Relaxed crystal structures

HfSi2O6 (C2/c), relaxed in r2SCAN+rVV10:
{"group": "C2/c", "cell": {"a": 9.81, "b": 9.109, "c": 5.351, "beta": 109.39}, "sites": [["Hf", "4e", 0, 0.1146, 0.25], ["Si", "8f", 0.2001, 0.4192, 0.2396], ["O", "8f", 0.1218, 0.0657, 0.6433], ["O", "8f", 0.1449, 0.2521, 0.2083], ["O", "8f", 0.1427, 0.5006, 0.9562]]}

LaHfSbO6 (P312), relaxed in r2SCAN+rVV10:
{"group": "P312", "cell": {"a": 5.386, "c": 5.119}, "sites": [["La", "1a", 0, 0, 0], ["Hf", "1d", "1/3", "2/3", 0.5], ["Sb", "1f", "2/3", "1/3", 0.5], ["O", "6l", 0.3751, 0.0131, 0.2836]]}

Hf3SiO8 (C2), no spin, relaxed in r2SCAN+rVV10:
{"group": "I2", "cell": {"a": 4.934, "b": 4.918, "c": 10.376, "beta": 91.57}, "sites": [["Hf", "2a", 0, 0, 0], ["Hf", "4c", -0.0037, 0.4885, 0.2509], ["Si", "2b", 0.5, 0.503, 0], ["O", "4c", 0.1964, 0.1925, 0.1603], ["O", "4c", 0.8172, 0.8108, 0.162], ["O", "4c", 0.1956, 0.2078, 0.4157], ["O", "4c", 0.7919, 0.8006, 0.4161]]}
